Relaxed crystal structures

SrFeO3 (Pm-3m), relaxed in PBE+U:
{"group": "Pm-3m", "cell": {"a": 3.889}, "sites": [["Sr", "1a", 0, 0, 0], ["Fe", "1b", 0.5, 0.5, 0.5], ["O", "3c", 0, 0.5, 0.5]]}
